Relaxed point defects in Hf4BN3 (Pm-3m)

Each is one defect in a periodic cell, named by the atoms that it adds and removes. Nearby atoms may have rearranged, and its site needn't be the most stable one. Unless it was free, the lattice is the bulk crystal's, which may come from another functional.

Cu in place of one Hf atom (B9CuHf35N27), relaxed in r2SCAN:
72
Lattice="0 -4.592 -9.184 -9.184 0 4.592 -4.592 9.184 0" pbc="T T T"
Hf -4.592 -2.321 -6.889
B -2.287 -2.306 -6.899
N -4.585 -0.003 -6.888
Hf -2.305 -0.003 -6.914
B -6.879 2.303 -6.898
Hf -4.593 2.312 -6.932
Hf -6.858 4.59 -6.929
N -4.589 4.589 -6.791
Hf -6.886 -2.308 -4.594
N -4.589 -2.293 -4.6
Hf -2.28 -2.291 -4.595
N -9.191 -2.198 -4.605
N -6.883 -0.015 -4.611
Hf -4.616 0.03 -4.566
N -2.303 -0.007 -4.597
Hf -9.146 0.056 -4.571
Hf -11.52 2.324 -4.595
N -9.203 2.312 -4.612
Hf -6.866 2.31 -4.594
N -4.575 2.295 -4.611
Hf -2.298 2.29 -4.594
N -11.379 4.594 -4.601
Hf -9.126 4.565 -4.556
N -6.87 4.607 -4.613
N -4.593 6.885 -4.594
Hf -4.619 4.556 -4.536
Cu -8.891 -4.307 -4.308
Hf -9.185 -2.308 -2.314
B -6.892 -2.298 -2.302
Hf -4.589 -2.293 -2.293
N -9.201 -0.016 -2.324
Hf -6.903 0.004 -2.316
N -4.577 -0.017 -2.302
Hf -2.258 -0.003 -2.272
B -11.485 2.304 -2.306
Hf -9.181 2.31 -2.316
B -6.888 2.294 -2.299
Hf -4.595 2.272 -2.282
B -2.291 2.284 -2.289
Hf -11.491 4.59 -2.297
N -9.198 4.607 -2.294
Hf -6.873 4.588 -2.278
N -4.577 4.603 -2.283
B -6.88 6.892 -2.289
Hf -4.594 6.923 -2.261
Hf -9.164 0.036 -0.061
N -6.913 -0.017 0.015
Hf -4.653 0.02 -0.038
N -2.428 -0.013 -0.002
N -9.2 2.299 0.013
Hf -6.909 2.276 -0.006
N -4.578 2.269 0.013
Hf -2.268 2.251 -0.003
Hf -4.63 4.528 -0.031
N -11.476 4.597 0.002
Hf -9.152 4.563 -0.026
N -6.891 4.603 0.013
N -2.296 4.588 -0.003
N -4.593 6.754 0
Hf -11.501 6.885 0.001
N -9.186 6.88 0.006
Hf -6.862 6.925 -0.004
N -9.196 -0.009 2.165
Hf -6.931 -0.002 2.322
Hf -9.184 2.266 2.323
B -6.896 2.287 2.299
Hf -11.475 4.589 2.314
N -9.19 4.591 2.291
Hf -6.888 4.591 2.288
B -11.492 6.895 2.304
Hf -9.187 6.908 2.289
N -9.186 9.182 2.297

Cu in place of one B atom (B8CuHf36N27), relaxed in r2SCAN:
72
Lattice="0 -4.592 -9.184 -9.184 0 4.592 -4.592 9.184 0" pbc="T T T"
Hf -4.596 -2.299 -6.901
B -2.313 -2.301 -6.89
N -4.596 -0.005 -6.896
Hf -2.309 -0.004 -6.885
B -6.889 2.297 -6.887
Hf -4.6 2.286 -6.881
Hf -6.903 4.584 -6.887
N -4.607 4.578 -6.885
Hf -6.892 -2.295 -4.697
Hf -9.157 -4.573 -4.568
N -9.198 -2.299 -4.607
N -4.586 -2.296 -4.606
Hf -2.296 -2.296 -4.592
Hf -9.165 -0.024 -4.565
N -6.891 0.015 -4.606
Hf -4.617 -0.027 -4.573
N -2.295 0.001 -4.59
Hf -11.477 2.283 -4.588
N -9.182 2.297 -4.593
Hf -6.889 2.311 -4.6
N -4.592 2.296 -4.592
Hf -2.295 2.281 -4.584
N -11.48 4.578 -4.598
Hf -9.209 4.617 -4.567
N -6.889 4.591 -4.594
Hf -4.568 4.619 -4.611
N -4.598 6.888 -4.578
Hf -9.289 -2.3 -2.297
Cu -6.888 -2.296 -2.296
N -9.198 0.006 -2.296
N -4.577 0.014 -2.299
Hf -2.281 0.008 -2.297
Hf -6.887 0.105 -2.3
B -11.482 2.279 -2.291
Hf -9.184 2.296 -2.296
B -6.886 2.313 -2.301
Hf -4.585 2.306 -2.303
B -2.295 2.295 -2.297
Hf -11.481 4.487 -2.292
N -9.17 4.586 -2.296
Hf -6.875 4.596 -2.299
N -4.588 4.597 -2.288
Hf -9.079 6.892 -2.295
B -6.871 6.893 -2.294
Hf -4.588 6.891 -2.283
Hf -9.159 -0.025 -0.025
N -6.888 0.014 0.006
Hf -4.619 -0.019 -0.024
N -2.296 0 0
N -9.186 2.295 0.001
Hf -6.891 2.309 -0.004
N -4.597 2.304 -0.004
Hf -2.306 2.289 -0.007
N -11.477 4.577 0.014
Hf -9.203 4.617 -0.027
N -6.88 4.596 -0.005
Hf -4.592 4.592 0
N -2.304 4.588 0.005
N -9.17 6.891 0.015
Hf -6.878 6.895 0.007
N -4.587 6.88 0.004
Hf -11.476 6.887 0.105
N -9.185 0.002 2.295
Hf -6.888 0 2.296
Hf -9.192 2.295 2.281
B -6.893 2.298 2.279
Hf -11.473 4.585 2.306
N -9.184 4.592 2.296
Hf -6.895 4.6 2.286
B -11.475 6.886 2.313
Hf -9.176 6.889 2.311
N -9.183 9.182 2.297

Cu in place of one N atom (B9CuHf36N26), relaxed in r2SCAN:
72
Lattice="0 -4.592 -9.184 -9.184 0 4.592 -4.592 9.184 0" pbc="T T T"
Hf -4.595 -2.304 -6.878
B -2.293 -2.294 -6.887
N -4.589 0.001 -6.887
Hf -2.294 0.001 -6.866
B -6.883 2.298 -6.887
Hf -4.582 2.307 -6.896
Hf -6.885 4.594 -6.887
N -4.616 4.594 -6.852
N -9.22 -2.26 -4.592
N -4.555 -2.256 -4.589
Hf -2.274 -2.279 -4.592
Hf -6.883 -2.142 -4.593
Hf -9.182 0.002 -4.591
N -6.879 0.036 -4.59
Hf -4.569 -0.003 -4.61
N -2.292 0.004 -4.587
Hf -11.479 2.146 -4.589
N -9.142 2.263 -4.59
Hf -6.869 2.286 -4.59
N -4.583 2.298 -4.582
Hf -2.286 2.278 -4.591
Cu -11.476 4.594 -4.591
Hf -9.038 4.603 -4.6
N -6.841 4.591 -4.582
Hf -4.599 4.608 -4.598
Hf -9.175 -2.301 -2.309
B -6.883 -2.292 -2.298
N -9.18 0.002 -2.299
Hf -6.88 0.003 -2.275
N -4.592 0.009 -2.302
Hf -2.304 0 -2.306
B -11.474 2.294 -2.292
Hf -9.185 2.308 -2.305
B -6.882 2.299 -2.296
Hf -4.589 2.298 -2.295
B -2.295 2.297 -2.294
N -9.141 4.593 -2.256
Hf -6.873 4.596 -2.283
N -4.585 4.586 -2.287
Hf -9.186 6.878 -2.309
B -6.884 6.89 -2.295
Hf -4.583 6.902 -2.281
Hf -11.471 4.592 -2.142
N -9.182 -2.291 0.003
Hf -9.197 -0.008 -0.006
N -6.888 0.012 -0.031
Hf -4.579 -0.013 0.009
N -2.336 0.005 -0.007
Hf -0.14 -0.006 0.012
N -9.18 2.298 0.001
Hf -6.891 2.319 0.001
N -4.595 2.296 -0.007
Hf -2.308 2.309 0.001
N -11.475 4.585 0.034
Hf -9.165 4.605 0.008
N -6.883 4.592 -0.002
Hf -4.607 4.6 0.02
N -2.299 4.561 0
Hf -11.476 6.89 0.001
N -9.18 6.887 0
Hf -6.903 6.875 0.003
N -4.621 6.851 0.001
Hf -6.891 0.005 2.144
N -9.219 0.004 2.258
N -4.561 0.003 2.261
Hf -9.176 2.288 2.307
B -6.887 2.302 2.295
Hf -11.481 4.593 2.277
N -9.182 4.593 2.301
Hf -6.883 4.594 2.277
B -11.478 6.889 2.301
Hf -9.187 6.898 2.312

Ga in place of one Hf atom (B9GaHf35N27), relaxed in r2SCAN:
72
Lattice="0 -4.592 -9.184 -9.184 0 4.592 -4.592 9.184 0" pbc="T T T"
N -4.573 -4.584 -6.89
Hf -4.541 -2.295 -6.889
B -2.158 -2.301 -6.887
N -4.568 -0.026 -6.884
Hf -2.234 0.006 -6.887
Hf -4.59 2.244 -6.888
B -6.891 2.288 -6.888
N -4.595 4.51 -6.883
Hf -6.838 4.577 -6.889
N -9.181 -2.297 -4.673
Hf -6.936 -2.297 -4.609
N -4.592 -2.296 -4.592
Hf -2.248 -2.295 -4.575
N -11.467 -0.007 -4.588
Hf -9.18 0.012 -4.607
N -6.891 -0.006 -4.593
Hf -4.592 -0.01 -4.586
N -2.293 -0.009 -4.595
Hf -11.473 2.298 -4.586
N -9.184 2.304 -4.594
Hf -6.888 2.296 -4.592
N -4.592 2.288 -4.59
Hf -2.303 2.294 -4.598
N -11.483 4.601 -4.589
Hf -9.184 4.602 -4.598
N -6.885 4.598 -4.591
Hf -4.596 4.58 -4.577
N -4.595 6.889 -4.511
Ga -9.184 -2.296 -2.296
B -7.026 -2.291 -2.297
Hf -4.643 -2.297 -2.295
Hf -6.938 0.015 -2.296
N -4.611 -0.008 -2.294
Hf -2.287 -0.002 -2.296
N -9.181 0.082 -2.301
B -11.48 2.296 -2.296
Hf -9.186 2.348 -2.296
B -6.885 2.304 -2.296
Hf -4.592 2.294 -2.291
B -2.296 2.293 -2.301
Hf -11.542 4.586 -2.297
N -9.208 4.618 -2.3
Hf -6.882 4.602 -2.292
N -4.592 4.591 -2.29
B -6.912 6.889 -2.291
Hf -4.601 6.879 -2.25
Hf -9.183 0.008 0.009
N -6.889 0.001 -0.004
Hf -4.592 0 0
N -2.295 -0.001 0.004
N -9.182 2.304 -0.017
Hf -6.885 2.299 -0.004
N -4.568 2.29 0.01
Hf -2.242 2.293 -0.014
N -11.493 4.599 -0.004
Hf -9.197 4.604 -0.002
N -6.888 4.592 0
Hf -4.579 4.58 0.002
Hf -11.534 6.891 0.014
N -9.208 6.894 -0.01
Hf -6.891 6.885 0.004
N -4.594 6.88 0.017
Hf -4.593 9.176 -0.009
Hf -9.175 2.305 2.25
N -9.184 0 2.296
Hf -6.898 0.002 2.296
B -6.864 2.295 2.291
Hf -11.48 4.592 2.296
N -9.184 4.593 2.29
Hf -6.894 4.582 2.292
B -11.48 6.891 2.301
Hf -9.185 6.89 2.291

Ga in place of one B atom (B8GaHf36N27), relaxed in r2SCAN:
72
Lattice="0 -4.592 -9.184 -9.184 0 4.592 -4.592 9.184 0" pbc="T T T"
N -2.293 -0.004 -9.179
Hf -4.599 -2.296 -6.902
B -2.331 -2.301 -6.891
N -4.594 -0.002 -6.887
Hf -2.307 -0.009 -6.885
B -6.885 2.299 -6.886
Hf -4.596 2.287 -6.884
N -9.181 4.59 -6.885
Hf -6.896 4.586 -6.887
N -4.61 4.575 -6.882
Hf -6.887 -2.292 -4.724
N -9.201 -2.3 -4.611
N -4.576 -2.294 -4.609
Hf -2.293 -2.294 -4.591
Hf -9.168 -0.017 -4.569
N -6.89 0.023 -4.611
Hf -4.608 -0.02 -4.577
N -2.291 0.002 -4.587
Hf -11.475 2.283 -4.58
N -9.177 2.3 -4.591
Hf -6.884 2.31 -4.598
N -4.588 2.298 -4.591
Hf -2.292 2.287 -4.583
Hf -13.75 4.605 -4.572
N -11.476 4.576 -4.603
Hf -9.202 4.615 -4.569
N -6.887 4.594 -4.595
Hf -4.569 4.617 -4.602
N -4.601 6.89 -4.573
Hf -9.314 -2.297 -2.297
Ga -6.885 -2.294 -2.295
N -9.199 0.014 -2.294
N -4.567 0.022 -2.3
Hf -2.281 0.01 -2.295
Hf -6.883 0.135 -2.298
B -11.48 2.26 -2.287
Hf -9.181 2.298 -2.295
B -6.881 2.336 -2.302
Hf -4.582 2.309 -2.297
B -2.292 2.297 -2.295
Hf -11.479 4.461 -2.292
N -9.162 4.582 -2.295
Hf -6.87 4.604 -2.296
N -4.583 4.597 -2.295
Hf -9.048 6.893 -2.293
B -6.847 6.897 -2.291
Hf -4.578 6.891 -2.28
Hf -9.159 -0.02 -0.019
N -6.884 0.02 0.014
Hf -4.612 -0.012 -0.019
N -2.293 0.002 0.002
N -9.184 2.296 0.001
Hf -6.886 2.313 -0.009
N -4.592 2.298 -0.004
Hf -2.304 2.296 -0.006
N -11.471 4.573 0.021
Hf -9.193 4.614 -0.021
N -6.884 4.6 -0.002
Hf -4.588 4.595 0
N -9.16 6.896 0.022
Hf -6.873 6.892 0.008
N -4.585 6.889 0.007
Hf -11.474 6.887 0.134
N -9.181 0.006 2.295
Hf -6.885 0.002 2.297
Hf -9.188 2.298 2.286
B -6.892 2.302 2.259
Hf -11.474 4.587 2.309
N -9.18 4.594 2.297
Hf -6.886 4.601 2.286
B -11.469 6.886 2.335
Hf -9.173 6.89 2.309

Ga in place of one N atom (B9GaHf36N26), relaxed in r2SCAN:
72
Lattice="0 -4.592 -9.184 -9.184 0 4.592 -4.592 9.184 0" pbc="T T T"
Hf -4.594 -2.303 -6.884
B -2.296 -2.296 -6.888
N -4.592 0 -6.888
Hf -2.3 -0.004 -6.869
B -6.888 2.296 -6.888
Hf -4.59 2.303 -6.892
Hf -6.888 4.592 -6.888
N -4.619 4.592 -6.847
N -9.221 -2.256 -4.594
Hf -2.277 -2.286 -4.592
N -4.558 -2.25 -4.593
Hf -6.881 -2.134 -4.596
Hf -9.184 0 -4.592
N -6.882 0.046 -4.593
Hf -4.568 0.004 -4.603
N -2.295 0 -4.589
Hf -11.487 2.134 -4.588
N -9.147 2.256 -4.59
Hf -6.868 2.295 -4.593
N -4.584 2.296 -4.587
Hf -2.291 2.281 -4.589
Ga -11.48 4.592 -4.592
Hf -9.019 4.599 -4.593
N -6.823 4.592 -4.586
Hf -4.605 4.6 -4.587
Hf -9.182 -2.301 -2.306
B -6.887 -2.284 -2.289
N -9.183 0 -2.301
Hf -6.885 0.005 -2.286
N -4.596 0.005 -2.306
Hf -2.312 -0.002 -2.312
B -11.479 2.283 -2.283
Hf -9.183 2.302 -2.302
B -6.886 2.299 -2.297
Hf -4.592 2.296 -2.296
B -2.298 2.293 -2.295
N -9.146 4.592 -2.251
Hf -6.872 4.594 -2.28
N -4.588 4.587 -2.286
Hf -9.185 6.881 -2.303
B -6.888 6.888 -2.296
Hf -4.592 6.895 -2.289
Hf -11.475 4.589 -2.131
N -9.181 -2.29 0
Hf -9.207 -0.005 -0.012
N -6.897 0.008 -0.046
Hf -4.579 -0.008 -0.005
N -2.361 0 -0.006
Hf -0.165 -0.007 0.001
N -9.184 2.296 0
Hf -6.893 2.311 -0.003
N -4.6 2.296 -0.005
Hf -2.316 2.297 0.001
N -2.302 4.547 0.001
N -11.471 4.584 0.046
Hf -9.161 4.597 0.012
N -6.89 4.592 -0.003
Hf -4.616 4.588 0.011
N -4.626 6.842 0.001
Hf -11.48 6.888 0
N -9.187 6.882 0
Hf -6.907 6.878 0
Hf -6.893 0.003 2.131
N -9.222 0 2.251
N -4.565 0 2.255
Hf -9.185 2.29 2.302
B -6.889 2.309 2.283
Hf -11.483 4.587 2.286
N -9.185 4.592 2.301
Hf -6.884 4.596 2.277
B -11.482 6.876 2.289
Hf -9.186 6.893 2.306

Bi in place of one Hf atom (B9BiHf35N27), relaxed in r2SCAN:
72
Lattice="0 -4.592 -9.184 -9.184 0 4.592 -4.592 9.184 0" pbc="T T T"
N -4.588 -4.59 -6.887
Hf -4.589 -2.288 -6.882
B -2.29 -2.297 -6.889
Hf -6.885 0.002 -6.888
N -4.589 -0.001 -6.886
Hf -2.298 0.002 -6.88
B -6.881 2.302 -6.888
Hf -4.588 2.268 -6.863
Hf -6.91 4.594 -6.866
N -4.584 4.596 -6.753
Bi -9.179 -4.589 -4.59
Hf -6.854 -2.27 -4.591
N -4.586 -2.293 -4.591
Hf -2.299 -2.288 -4.591
N -9.183 -2.162 -4.596
N -11.476 0.002 -4.591
N -6.884 -0.006 -4.603
Hf -4.609 0.022 -4.57
N -2.293 0.003 -4.594
Hf -9.152 0.057 -4.566
Hf -11.455 2.273 -4.591
N -9.188 2.32 -4.6
Hf -6.883 2.295 -4.587
N -4.577 2.298 -4.598
N -11.343 4.599 -4.593
Hf -9.125 4.57 -4.562
N -6.862 4.603 -4.599
Hf -4.612 4.566 -4.536
Hf -9.181 -2.272 -2.269
B -6.889 -2.296 -2.299
Hf -4.588 -2.293 -2.295
N -9.191 -0.006 -2.317
Hf -6.881 0.006 -2.297
N -4.581 -0.01 -2.296
Hf -2.316 0.002 -2.324
B -11.478 2.302 -2.299
Hf -9.177 2.3 -2.291
B -6.885 2.298 -2.295
Hf -4.593 2.296 -2.298
B -2.291 2.294 -2.291
Hf -11.452 4.594 -2.265
N -9.188 4.606 -2.294
Hf -6.888 4.59 -2.292
N -4.58 4.602 -2.272
B -6.881 6.892 -2.291
Hf -4.589 6.869 -2.319
Hf -9.156 0.031 -0.055
N -9.18 -2.294 0.001
N -6.907 -0.008 0.009
Hf -4.646 0.026 -0.028
N -2.426 -0.003 0.003
Hf -11.477 2.297 0.001
N -9.192 2.299 0.009
Hf -6.886 2.301 -0.003
N -4.581 2.276 0.01
Hf -2.314 2.323 0.001
Hf -4.617 4.538 -0.022
N -11.476 4.594 0.004
Hf -9.16 4.574 -0.019
N -6.885 4.601 0.013
N -4.587 6.757 0.006
Hf -11.47 6.885 0.001
N -9.184 6.889 0.001
Hf -6.914 6.867 0.001
N -9.186 0 2.165
Hf -6.859 0.002 2.276
Hf -9.181 2.328 2.273
B -6.888 2.294 2.299
Hf -11.471 4.594 2.291
N -9.18 4.597 2.297
B -11.479 6.893 2.3
Hf -9.181 6.883 2.291

Bi in place of one B atom (B8BiHf36N27), relaxed in r2SCAN:
72
Lattice="0 -4.592 -9.184 -9.184 0 4.592 -4.592 9.184 0" pbc="T T T"
N -2.294 -0.015 -9.174
Hf -4.624 -2.294 -6.924
B -2.393 -2.316 -6.892
N -4.605 -0.007 -6.889
Hf -2.33 -0.034 -6.887
B -6.886 2.299 -6.886
Hf -4.6 2.269 -6.887
Hf -6.912 4.58 -6.892
N -4.608 4.573 -6.881
Hf -6.888 -2.284 -4.854
N -9.201 -2.3 -4.61
N -4.585 -2.294 -4.605
Hf -2.292 -2.294 -4.591
Hf -9.174 -0.011 -4.58
N -6.891 0.022 -4.611
Hf -4.602 -0.009 -4.585
N -2.291 -0.006 -4.586
Hf -11.476 2.26 -4.555
N -9.175 2.3 -4.583
Hf -6.879 2.326 -4.604
N -4.588 2.298 -4.591
Hf -2.298 2.27 -4.577
Hf -13.762 4.6 -4.579
N -11.477 4.579 -4.594
Hf -9.193 4.607 -4.577
N -6.886 4.602 -4.596
Hf -4.576 4.604 -4.596
N -4.592 6.89 -4.576
Hf -9.444 -2.298 -2.305
Bi -6.885 -2.294 -2.295
N -9.195 0.005 -2.295
N -4.569 0.022 -2.301
Hf -2.265 0.016 -2.29
Hf -6.874 0.266 -2.298
B -11.481 2.197 -2.273
Hf -9.181 2.298 -2.295
Hf -4.577 2.327 -2.295
B -2.291 2.297 -2.296
B -6.88 2.399 -2.317
Hf -11.488 4.331 -2.291
N -9.167 4.591 -2.294
Hf -6.847 4.63 -2.295
N -4.572 4.603 -2.293
Hf -8.917 6.893 -2.284
B -6.784 6.912 -2.29
Hf -4.553 6.89 -2.257
Hf -9.167 -0.011 -0.012
N -6.884 0.016 0.004
Hf -4.599 -0.004 -0.012
N -2.292 0.002 0.001
N -9.186 2.296 -0.007
Hf -6.885 2.336 -0.035
N -4.597 2.3 -0.015
Hf -2.321 2.298 -0.01
N -11.47 4.574 0.022
Hf -9.185 4.607 -0.009
N -6.883 4.61 -0.007
Hf -4.589 4.594 0.001
N -9.16 6.896 0.021
Hf -6.856 6.89 0.013
N -4.58 6.889 0.018
Hf -11.473 6.879 0.265
B -6.906 2.303 2.197
N -9.173 0.007 2.295
Hf -6.885 0.002 2.297
Hf -9.194 2.303 2.27
Hf -11.477 4.582 2.326
N -9.181 4.594 2.297
Hf -6.884 4.606 2.269
Hf -9.167 6.885 2.325
N -9.188 9.181 2.299
B -11.455 6.885 2.398

Bi in place of one N atom (B9BiHf36N26), relaxed in r2SCAN:
72
Lattice="0 -4.592 -9.184 -9.184 0 4.592 -4.592 9.184 0" pbc="T T T"
Hf -4.592 -2.295 -6.879
B -2.294 -2.299 -6.883
N -4.588 0.001 -6.887
B -6.883 2.303 -6.891
Hf -4.585 2.298 -6.893
Hf -6.885 4.594 -6.887
Hf -2.288 -0.018 -6.849
N -4.591 4.59 -6.849
N -9.205 -2.272 -4.592
N -4.566 -2.251 -4.592
Hf -2.259 -2.274 -4.59
Hf -6.888 -1.997 -4.6
Hf -9.179 0.006 -4.591
Hf -4.549 0.031 -4.598
N -2.301 -0.001 -4.587
N -6.863 0.1 -4.603
Hf -11.473 2.006 -4.581
N -9.157 2.277 -4.59
Hf -6.85 2.292 -4.595
N -4.567 2.308 -4.583
Hf -2.282 2.262 -4.571
Bi -11.476 4.598 -4.591
Hf -8.859 4.587 -4.604
N -6.75 4.609 -4.578
Hf -4.621 4.594 -4.565
Hf -9.18 -2.299 -2.305
B -6.883 -2.272 -2.282
Hf -4.588 -2.301 -2.31
N -9.181 0.002 -2.304
Hf -6.892 0.022 -2.277
N -4.603 0.009 -2.315
Hf -2.319 -0.003 -2.315
B -11.474 2.273 -2.269
Hf -9.176 2.305 -2.298
B -6.881 2.308 -2.301
Hf -4.588 2.298 -2.294
B -2.296 2.288 -2.288
N -9.156 4.595 -2.253
Hf -6.858 4.599 -2.275
N -4.574 4.587 -2.274
B -6.885 6.89 -2.295
Hf -4.589 6.897 -2.283
Hf -11.463 4.588 -2.002
N -6.905 0.012 -0.093
N -9.167 -2.289 0.005
Hf -9.234 -0.003 -0.031
Hf -4.557 -0.002 -0.025
N -2.427 -0.007 -0.012
Hf -0.318 -0.008 0.015
N -9.181 2.299 0.002
Hf -6.895 2.333 -0.018
N -4.608 2.29 -0.006
Hf -2.326 2.304 0.006
N -2.314 4.498 0.014
Hf -9.125 4.6 0.034
N -6.877 4.595 -0.003
Hf -4.631 4.571 0.009
N -4.611 6.848 0.002
Hf -11.476 6.89 0.001
N -9.196 6.883 -0.003
Hf -6.92 6.87 0
N -11.456 4.583 0.096
Hf -6.898 0.007 2.004
N -9.206 0 2.256
N -4.586 0.006 2.259
Hf -9.185 2.29 2.302
B -6.887 2.323 2.272
Hf -11.47 4.575 2.281
N -9.182 4.593 2.307
Hf -6.889 4.614 2.259
B -11.479 6.868 2.284
Hf -9.181 6.895 2.306

Pb in place of one Hf atom (B9Hf35N27Pb), relaxed in r2SCAN:
72
Lattice="0 -4.592 -9.184 -9.184 0 4.592 -4.592 9.184 0" pbc="T T T"
N -4.589 -4.59 -6.887
Hf -4.588 -2.299 -6.881
B -2.287 -2.299 -6.892
Hf -6.885 0.002 -6.887
N -4.585 -0.004 -6.879
Hf -2.299 0.002 -6.891
B -6.878 2.304 -6.889
Hf -4.588 2.276 -6.877
Hf -6.895 4.594 -6.877
N -4.578 4.599 -6.687
Pb -9.18 -4.59 -4.591
Hf -6.862 -2.284 -4.591
N -4.583 -2.286 -4.594
Hf -2.288 -2.288 -4.591
N -9.186 -2.095 -4.601
N -11.477 0.002 -4.591
N -6.878 -0.007 -4.606
Hf -4.616 0.029 -4.563
N -2.301 -0.001 -4.596
Hf -9.139 0.072 -4.563
Hf -11.466 2.288 -4.591
N -9.191 2.328 -4.605
Hf -6.873 2.303 -4.585
N -4.573 2.292 -4.6
N -11.277 4.604 -4.596
N -6.855 4.608 -4.601
Hf -9.11 4.566 -4.549
Hf -4.616 4.553 -4.521
Hf -9.18 -2.284 -2.285
B -6.89 -2.296 -2.301
Hf -4.588 -2.294 -2.295
N -9.195 -0.008 -2.324
Hf -6.889 0.008 -2.307
N -4.579 -0.014 -2.301
Hf -2.303 0.002 -2.317
B -11.479 2.305 -2.301
Hf -9.175 2.31 -2.3
B -6.884 2.298 -2.295
Hf -4.594 2.286 -2.29
B -2.29 2.291 -2.289
Hf -11.466 4.594 -2.272
N -9.19 4.61 -2.289
Hf -6.88 4.588 -2.283
N -4.574 4.604 -2.265
B -6.879 6.892 -2.288
Hf -4.589 6.88 -2.305
Hf -9.153 0.043 -0.069
N -9.181 -2.294 0.001
N -6.914 -0.012 0.012
Hf -4.659 0.029 -0.04
N -2.493 -0.008 0.006
Hf -11.476 2.298 0.001
N -9.196 2.304 0.011
Hf -6.897 2.293 -0.004
N -4.578 2.268 0.016
Hf -2.302 2.308 0.001
Hf -4.63 4.524 -0.026
N -11.469 4.597 0.007
Hf -9.153 4.567 -0.026
N -6.891 4.603 0.017
N -4.583 6.69 0.011
Hf -11.481 6.884 0.002
N -9.186 6.882 0.004
Hf -6.907 6.88 0.002
N -9.191 -0.003 2.097
Hf -6.874 0.002 2.287
Hf -9.181 2.32 2.287
B -6.891 2.292 2.3
Hf -11.47 4.594 2.302
N -9.183 4.599 2.289
B -11.482 6.895 2.303
Hf -9.181 6.894 2.291

Pb in place of one B atom (B8Hf36N27Pb), relaxed in r2SCAN:
72
Lattice="0 -4.592 -9.184 -9.184 0 4.592 -4.592 9.184 0" pbc="T T T"
N -2.292 -0.013 -9.175
Hf -4.618 -2.295 -6.921
B -2.381 -2.313 -6.892
N -4.602 -0.006 -6.886
Hf -2.327 -0.028 -6.886
B -6.886 2.299 -6.885
Hf -4.601 2.273 -6.887
N -9.185 4.588 -6.885
Hf -6.908 4.58 -6.891
N -4.615 4.567 -6.879
Hf -6.889 -2.285 -4.837
N -9.207 -2.301 -4.618
N -4.578 -2.294 -4.612
Hf -2.292 -2.294 -4.591
Hf -9.168 -0.02 -4.568
N -6.892 0.029 -4.618
Hf -4.611 -0.021 -4.578
N -2.29 -0.003 -4.584
Hf -11.476 2.264 -4.561
N -9.174 2.301 -4.586
Hf -6.881 2.323 -4.604
N -4.589 2.296 -4.591
Hf -2.296 2.273 -4.577
Hf -13.75 4.606 -4.57
N -11.476 4.573 -4.602
Hf -9.205 4.619 -4.566
N -6.888 4.599 -4.596
Hf -4.567 4.617 -4.602
N -4.599 6.891 -4.569
Hf -9.427 -2.298 -2.304
Pb -6.884 -2.294 -2.295
N -9.202 0.013 -2.294
N -4.562 0.028 -2.302
Hf -2.268 0.016 -2.291
Hf -6.877 0.248 -2.299
B -11.482 2.21 -2.276
Hf -9.181 2.298 -2.295
Hf -4.577 2.325 -2.295
B -2.291 2.297 -2.296
B -6.879 2.387 -2.313
Hf -11.486 4.348 -2.29
N -9.16 4.583 -2.295
Hf -6.85 4.624 -2.295
N -4.574 4.601 -2.295
Hf -8.934 6.894 -2.286
B -6.796 6.908 -2.289
Hf -4.559 6.891 -2.26
Hf -9.155 -0.023 -0.023
N -6.884 0.024 0.012
Hf -4.612 -0.01 -0.021
N -2.294 0.001 0.001
N -9.187 2.295 -0.003
Hf -6.886 2.333 -0.028
N -4.596 2.296 -0.013
Hf -2.318 2.298 -0.011
N -11.469 4.566 0.028
Hf -9.192 4.616 -0.022
N -6.886 4.609 -0.007
Hf -4.589 4.594 0.001
N -9.154 6.898 0.028
Hf -6.858 6.89 0.013
N -4.581 6.89 0.016
Hf -11.473 6.881 0.247
B -6.903 2.304 2.209
N -9.176 0.008 2.294
Hf -6.884 0.002 2.297
Hf -9.194 2.302 2.272
Hf -11.476 4.582 2.323
N -9.181 4.594 2.297
Hf -6.884 4.606 2.271
Hf -9.167 6.886 2.322
B -11.458 6.885 2.386

Pb in place of one N atom (B9Hf36N26Pb), relaxed in r2SCAN:
72
Lattice="0 -4.592 -9.184 -9.184 0 4.592 -4.592 9.184 0" pbc="T T T"
Hf -4.591 -2.299 -6.88
B -2.293 -2.297 -6.885
N -4.588 0.001 -6.887
Hf -2.29 -0.013 -6.853
B -6.884 2.301 -6.889
Hf -4.586 2.303 -6.893
Hf -6.885 4.594 -6.887
N -4.602 4.59 -6.843
N -9.216 -2.258 -4.594
Hf -2.258 -2.277 -4.591
N -4.556 -2.241 -4.592
Hf -6.876 -2.014 -4.6
Hf -9.18 0.005 -4.591
Hf -4.546 0.023 -4.601
N -2.297 0.001 -4.588
N -6.868 0.089 -4.6
Hf -11.485 2.022 -4.581
N -9.147 2.264 -4.588
Hf -6.85 2.295 -4.594
N -4.57 2.302 -4.583
Hf -2.282 2.266 -4.576
Pb -11.477 4.597 -4.591
Hf -8.878 4.601 -4.597
N -6.762 4.601 -4.579
Hf -4.617 4.599 -4.57
Hf -9.179 -2.304 -2.311
B -6.881 -2.28 -2.289
N -9.18 0.002 -2.305
Hf -6.888 0.017 -2.279
N -4.602 0.009 -2.314
Hf -2.319 -0.003 -2.317
B -11.475 2.28 -2.275
Hf -9.176 2.308 -2.301
B -6.881 2.305 -2.299
Hf -4.588 2.298 -2.294
B -2.295 2.291 -2.29
Hf -6.858 4.598 -2.273
N -4.575 4.586 -2.275
Hf -9.179 6.881 -2.308
B -6.885 6.89 -2.295
Hf -4.59 6.899 -2.284
N -9.146 4.595 -2.245
Hf -11.463 4.587 -2.014
N -6.903 0.011 -0.085
N -9.168 -2.288 0.002
Hf -9.231 -0.005 -0.026
Hf -4.56 -0.006 -0.019
N -2.416 -0.001 -0.01
Hf -0.3 -0.018 0.008
N -9.181 2.298 0.002
Hf -6.895 2.33 -0.012
N -4.606 2.295 -0.006
Hf -2.326 2.301 0.004
N -2.309 4.508 0.011
Hf -9.129 4.602 0.029
N -6.88 4.594 -0.002
Hf -4.634 4.577 0.011
N -4.62 6.838 0.003
Hf -11.477 6.89 0.001
N -9.195 6.883 0
Hf -6.92 6.872 0
N -11.457 4.584 0.088
Hf -6.898 0.009 2.016
N -9.216 0 2.247
N -4.575 0.006 2.253
Hf -9.185 2.287 2.305
B -6.886 2.316 2.278
Hf -11.473 4.58 2.282
N -9.182 4.594 2.307
Hf -6.887 4.609 2.263
B -11.48 6.875 2.291
Hf -9.182 6.9 2.312
